Relaxed crystal structures

AgV2O6 (P-1), relaxed in r2SCAN+U:
{"group": "P-1", "cell": {"a": 4.985, "b": 3.592, "c": 6.674, "alpha": 87.07, "beta": 110.87, "gamma": 110.3}, "sites": [["Ag", "1a", 0, 0, 0], ["V", "2i", 0.6278, 0.8289, 0.3606], ["O", "2i", 0.9542, 0.9863, 0.3014], ["O", "2i", 0.3469, 0.7189, 0.1222], ["O", "2i", 0.6091, 0.3109, 0.4337]]}

Ni11V8O32 (P-1), relaxed in r2SCAN+U:
{"group": "P-1", "cell": {"a": 6.402, "b": 10.561, "c": 8.192, "alpha": 90.29, "beta": 89.59, "gamma": 94.9}, "sites": [["Ni", "1e", 0.5, 0.5, 0], ["Ni", "2i", 0.2483, 0.2482, 0.5002], ["Ni", "2i", 0.9389, 0.1848, 0.2439], ["Ni", "2i", 0.4295, 0.6903, 0.2503], ["Ni", "2i", 0.6895, 0.9393, 0.2443], ["Ni", "2i", 0.1814, 0.4386, 0.2506], ["V", "2i", 0.4464, 0.1905, 0.1173], ["V", "2i", 0.9352, 0.6818, 0.1193], ["V", "2i", 0.8108, 0.0625, 0.6165], ["V", "2i", 0.3114, 0.5637, 0.6171], ["O", "2i", 0.6374, 0.1229, 0.2278], ["O", "2i", 0.1308, 0.6209, 0.2348], ["O", "2i", 0.6152, 0.1259, 0.7313], ["O", "2i", 0.1207, 0.6286, 0.7297], ["O", "2i", 1.0062, -0.002, 0.2579], ["O", "2i", 0.5036, 0.4984, 0.2486], ["O", "2i", 0.2536, 0.2505, 0.7461], ["O", "2i", 0.7496, 0.7488, 0.7461], ["O", "2i", 0.9583, 0.2076, 0.0007], ["O", "2i", 0.4498, 0.6868, 0.0054], ["O", "2i", 0.6688, 0.9177, 0.0025], ["O", "2i", 0.1942, 0.4318, 0.0038], ["O", "2i", 0.5606, 0.3228, 0.5026], ["O", "2i", 0.0608, 0.8222, 0.5032], ["O", "2i", 0.2963, 0.0591, 0.5048], ["O", "2i", 0.7962, 0.5577, 0.5012]]}

Co3V8O24 (P-1), relaxed in r2SCAN+U:
{"group": "P-1", "cell": {"a": 6.956, "b": 9.87, "c": 6.61, "alpha": 99.07, "beta": 103.81, "gamma": 110.49}, "sites": [["Co", "1e", 0.5, 0.5, 0], ["Co", "2i", 0.7353, 0.2552, 0.0025], ["V", "2i", 0.2486, 0.355, 0.3343], ["V", "2i", 0.0064, 0.602, 0.3398], ["V", "2i", 0.7653, 0.8597, 0.3528], ["V", "2i", 0.4927, 0.0936, 0.3302], ["O", "2i", 0.0476, 0.2723, 0.1093], ["O", "2i", 0.8132, 0.4831, 0.1122], ["O", "2i", 0.5601, 0.7435, 0.1192], ["O", "2i", 0.3377, 0.9683, 0.1053], ["O", "2i", 0.9515, 0.973, 0.2844], ["O", "2i", 0.6967, 0.2217, 0.2642], ["O", "2i", 0.453, 0.4736, 0.2738], ["O", "2i", 0.2042, 0.7167, 0.2616], ["O", "2i", 0.1127, 0.273, 0.5643], ["O", "2i", 0.855, 0.508, 0.5519], ["O", "2i", 0.6398, 0.7834, 0.5985], ["O", "2i", 0.3567, 0.0124, 0.5503]]}

Ni7V16O48 (P-1), relaxed in r2SCAN+U:
{"group": "P-1", "cell": {"a": 6.917, "b": 18.409, "c": 6.605, "alpha": 105.45, "beta": 104.37, "gamma": 89.56}, "sites": [["Ni", "1e", 0.5, 0.5, 0], ["Ni", "2i", 0.6074, 0.1289, 0.0036], ["Ni", "2i", 0.2522, 0.2477, 0.0081], ["Ni", "2i", 0.8724, 0.3767, 0.0065], ["V", "2i", 0.0628, 0.1768, 0.3376], ["V", "2i", 0.7049, 0.3041, 0.3517], ["V", "2i", 0.3293, 0.4272, 0.3422], ["V", "2i", 0.9574, 0.5525, 0.3395], ["V", "2i", 0.5838, 0.6773, 0.3329], ["V", "2i", 0.2069, 0.8006, 0.3282], ["V", "2i", 0.833, 0.9302, 0.3489], ["V", "2i", 0.4456, 0.048, 0.328], ["O", "2i", 0.896, 0.1365, 0.1086], ["O", "2i", 0.5667, 0.2457, 0.1199], ["O", "2i", 0.192, 0.3691, 0.1122], ["O", "2i", 0.8193, 0.4944, 0.109], ["O", "2i", 0.4463, 0.6187, 0.1028], ["O", "2i", 0.0725, 0.7434, 0.0984], ["O", "2i", 0.6843, 0.8709, 0.108], ["O", "2i", 0.3546, 0.9849, 0.1016], ["O", "2i", 0.9633, 0.987, 0.2823], ["O", "2i", 0.5803, 0.1143, 0.2668], ["O", "2i", 0.2119, 0.2353, 0.2799], ["O", "2i", 0.8423, 0.3627, 0.2816], ["O", "2i", 0.4673, 0.486, 0.2739], ["O", "2i", 0.0973, 0.6103, 0.2696], ["O", "2i", 0.7177, 0.7368, 0.2637], ["O", "2i", 0.3563, 0.8582, 0.2594], ["O", "2i", 0.9744, 0.1361, 0.5726], ["O", "2i", 0.6016, 0.2598, 0.5735], ["O", "2i", 0.2259, 0.3835, 0.568], ["O", "2i", 0.8545, 0.5094, 0.5631], ["O", "2i", 0.4813, 0.6335, 0.5572], ["O", "2i", 0.1044, 0.7546, 0.5428], ["O", "2i", 0.7564, 0.8927, 0.5981], ["O", "2i", 0.3505, 0.0061, 0.5521]]}

Ni4V9O27 (P-1), relaxed in r2SCAN+U:
{"group": "P-1", "cell": {"a": 6.916, "b": 20.839, "c": 6.618, "alpha": 103.58, "beta": 104.33, "gamma": 96.61}, "sites": [["Ni", "2i", 0.6501, 0.1146, 0.0045], ["Ni", "2i", 0.3344, 0.2203, 0.0096], ["Ni", "2i", 0.9976, 0.335, 0.0085], ["Ni", "2i", 0.6657, 0.4445, 0.0025], ["V", "2i", 0.121, 0.1572, 0.3385], ["V", "2i", 0.8055, 0.2703, 0.3529], ["V", "2i", 0.4711, 0.3799, 0.3446], ["V", "2i", 0.1405, 0.4912, 0.3412], ["V", "2i", 0.808, 0.6019, 0.3361], ["V", "2i", 0.4763, 0.7129, 0.3308], ["V", "2i", 0.1403, 0.8226, 0.3264], ["V", "2i", 0.8095, 0.9378, 0.3481], ["V", "2i", 0.461, 0.0426, 0.3278], ["O", "2i", 0.9411, 0.1214, 0.11], ["O", "2i", 0.6477, 0.2184, 0.1216], ["O", "2i", 0.3148, 0.3284, 0.115], ["O", "2i", 0.9834, 0.4394, 0.111], ["O", "2i", 0.6511, 0.5502, 0.1063], ["O", "2i", 0.3197, 0.6608, 0.101], ["O", "2i", 0.9868, 0.7717, 0.0972], ["O", "2i", 0.6415, 0.8851, 0.1076], ["O", "2i", 0.3491, 0.9865, 0.1018], ["O", "2i", 0.9585, 0.9883, 0.2819], ["O", "2i", 0.6173, 0.1015, 0.2666], ["O", "2i", 0.2894, 0.2091, 0.2806], ["O", "2i", 0.962, 0.3223, 0.2825], ["O", "2i", 0.6288, 0.4322, 0.2767], ["O", "2i", 0.2976, 0.5431, 0.2719], ["O", "2i", 0.9668, 0.6534, 0.2666], ["O", "2i", 0.63, 0.7657, 0.2616], ["O", "2i", 0.3085, 0.8737, 0.2575], ["O", "2i", 0.0195, 0.1211, 0.5735], ["O", "2i", 0.6878, 0.231, 0.5752], ["O", "2i", 0.3535, 0.3411, 0.5699], ["O", "2i", 0.0233, 0.4527, 0.5656], ["O", "2i", 0.6913, 0.5635, 0.5604], ["O", "2i", 0.3594, 0.674, 0.555], ["O", "2i", 0.0231, 0.7818, 0.5414], ["O", "2i", 0.7211, 0.9047, 0.5974], ["O", "2i", 0.3528, 0.0055, 0.5524]]}

Ni4V9O27 (P-1), relaxed in r2SCAN+U:
{"group": "P-1", "cell": {"a": 7.102, "b": 9.933, "c": 12.94, "alpha": 103.51, "beta": 86.07, "gamma": 102.35}, "sites": [["Ni", "2i", -0.0012, 0.3329, 0.3319], ["Ni", "2i", 0.005, 0.7856, 0.1088], ["Ni", "2i", 0.0106, 0.1141, 0.4457], ["Ni", "2i", 0.0133, 0.4461, 0.782], ["V", "2i", 0.7165, 0.4607, 0.995], ["V", "2i", 0.7088, 0.7961, 0.325], ["V", "2i", 0.7181, 0.129, 0.663], ["V", "2i", 0.7171, 0.2188, 0.1129], ["V", "2i", 0.7182, 0.5567, 0.4492], ["V", "2i", 0.7205, 0.887, 0.789], ["V", "2i", 0.575, 0.8809, 0.1158], ["V", "2i", 0.5816, 0.2155, 0.4512], ["V", "2i", 0.5809, 0.5446, 0.7833], ["O", "2i", 0.1623, 0.1182, 0.115], ["O", "2i", 0.1603, 0.4435, 0.4485], ["O", "2i", 0.1591, 0.7737, 0.7807], ["O", "2i", 0.8451, 0.1545, 0.0117], ["O", "2i", 0.8541, 0.4764, 0.3434], ["O", "2i", 0.8578, 0.8073, 0.6768], ["O", "2i", 0.1924, 0.0988, 0.8915], ["O", "2i", 0.1767, 0.4322, 0.2323], ["O", "2i", 0.1757, 0.7596, 0.5632], ["O", "2i", 0.1522, 0.6271, 0.1037], ["O", "2i", 0.1529, 0.958, 0.4376], ["O", "2i", 0.1573, 0.289, 0.772], ["O", "2i", 0.1691, 0.3771, 0.9872], ["O", "2i", 0.1622, 0.7105, 0.3184], ["O", "2i", 0.1713, 0.0429, 0.6505], ["O", "2i", 0.7923, 0.4131, 0.113], ["O", "2i", 0.7924, 0.7413, 0.4457], ["O", "2i", 0.7973, 0.0743, 0.7796], ["O", "2i", 0.4786, 0.5159, 0.0993], ["O", "2i", 0.4754, 0.8445, 0.4307], ["O", "2i", 0.4853, 0.1794, 0.7628], ["O", "2i", 0.4715, 0.2911, 0.2122], ["O", "2i", 0.4764, 0.6181, 0.5429], ["O", "2i", 0.4814, 0.9492, 0.8759], ["O", "2i", 0.4691, 0.0952, 0.3499], ["O", "2i", 0.4657, 0.4258, 0.6784], ["O", "2i", 0.4726, 0.7569, 0.0099]]}

Ni4V9O27 (P1), relaxed in r2SCAN+U:
{"group": "P1", "cell": {"a": 7.128, "b": 9.939, "c": 13.037, "alpha": 103.52, "beta": 84.99, "gamma": 102.34}, "sites": [["Ni", "1a", 0, 0, 0], ["Ni", "1a", 0.9944, 0.3283, 0.3333], ["Ni", "1a", 0.0008, 0.6694, 0.6671], ["Ni", "1a", 0.0109, 0.7808, 0.1146], ["Ni", "1a", 0.9878, 0.2196, 0.8859], ["Ni", "1a", 0.9843, 0.8906, 0.5506], ["Ni", "1a", 0.0147, 0.4479, 0.7789], ["Ni", "1a", 0.9841, 0.5509, 0.2201], ["V", "1a", 0.7153, 0.4641, 0.9954], ["V", "1a", 0.285, 0.5356, 0.0048], ["V", "1a", 0.7131, 0.7999, 0.3276], ["V", "1a", 0.2856, 0.2015, 0.6719], ["V", "1a", 0.7132, 0.1342, 0.6572], ["V", "1a", 0.2791, 0.8667, 0.3379], ["V", "1a", 0.7137, 0.2199, 0.1146], ["V", "1a", 0.2844, 0.7779, 0.8848], ["V", "1a", 0.7159, 0.5557, 0.4499], ["V", "1a", 0.2796, 0.4434, 0.548], ["V", "1a", 0.7186, 0.8933, 0.7834], ["V", "1a", 0.2758, 0.1102, 0.2194], ["V", "1a", 0.5798, 0.88, 0.1168], ["V", "1a", 0.4187, 0.1192, 0.882], ["V", "1a", 0.5706, 0.2144, 0.4477], ["V", "1a", 0.4117, 0.7849, 0.5496], ["V", "1a", 0.5891, 0.5525, 0.786], ["V", "1a", 0.4125, 0.4493, 0.2158], ["O", "1a", 0.1606, 0.1111, 0.118], ["O", "1a", 0.8385, 0.888, 0.8807], ["O", "1a", 0.154, 0.4453, 0.4513], ["O", "1a", 0.832, 0.5515, 0.5492], ["O", "1a", 0.1662, 0.7818, 0.7854], ["O", "1a", 0.8357, 0.2187, 0.2131], ["O", "1a", 0.8455, 0.1486, 0.0081], ["O", "1a", 0.1529, 0.8506, 0.9906], ["O", "1a", 0.8494, 0.4719, 0.3424], ["O", "1a", 0.1499, 0.5294, 0.6581], ["O", "1a", 0.8516, 0.8095, 0.6745], ["O", "1a", 0.1497, 0.1966, 0.3209], ["O", "1a", 0.1776, 0.0952, 0.8971], ["O", "1a", 0.821, 0.9037, 0.1012], ["O", "1a", 0.1671, 0.4219, 0.2338], ["O", "1a", 0.8356, 0.5802, 0.768], ["O", "1a", 0.165, 0.7579, 0.5665], ["O", "1a", 0.8041, 0.2433, 0.4264], ["O", "1a", 0.1518, 0.6209, 0.1037], ["O", "1a", 0.8469, 0.378, 0.895], ["O", "1a", 0.1561, 0.9464, 0.4376], ["O", "1a", 0.835, 0.0388, 0.5672], ["O", "1a", 0.1565, 0.2914, 0.7714], ["O", "1a", 0.8446, 0.7079, 0.2287], ["O", "1a", 0.1669, 0.3749, 0.9839], ["O", "1a", 0.8333, 0.6245, 0.0155], ["O", "1a", 0.1654, 0.7035, 0.315], ["O", "1a", 0.8394, 0.2941, 0.6807], ["O", "1a", 0.1642, 0.042, 0.6511], ["O", "1a", 0.8292, 0.9556, 0.3453], ["O", "1a", 0.789, 0.4094, 0.1106], ["O", "1a", 0.2102, 0.5893, 0.8882], ["O", "1a", 0.7911, 0.7389, 0.4441], ["O", "1a", 0.2209, 0.2689, 0.5627], ["O", "1a", 0.7903, 0.0753, 0.7783], ["O", "1a", 0.202, 0.9223, 0.2211], ["O", "1a", 0.4739, 0.5102, 0.0976], ["O", "1a", 0.5258, 0.49, 0.9033], ["O", "1a", 0.4757, 0.8416, 0.4312], ["O", "1a", 0.5213, 0.1578, 0.5698], ["O", "1a", 0.4766, 0.1779, 0.7632], ["O", "1a", 0.5219, 0.8217, 0.2353], ["O", "1a", 0.474, 0.2857, 0.2068], ["O", "1a", 0.5265, 0.7153, 0.792], ["O", "1a", 0.4735, 0.6211, 0.5411], ["O", "1a", 0.5162, 0.3844, 0.4575], ["O", "1a", 0.4783, 0.9533, 0.8763], ["O", "1a", 0.5228, 0.0459, 0.122], ["O", "1a", 0.4593, 0.0959, 0.3449], ["O", "1a", 0.521, 0.9, 0.6519], ["O", "1a", 0.4812, 0.4374, 0.6852], ["O", "1a", 0.5241, 0.564, 0.3174], ["O", "1a", 0.4721, 0.7593, 0.0148], ["O", "1a", 0.5255, 0.2394, 0.9835]]}
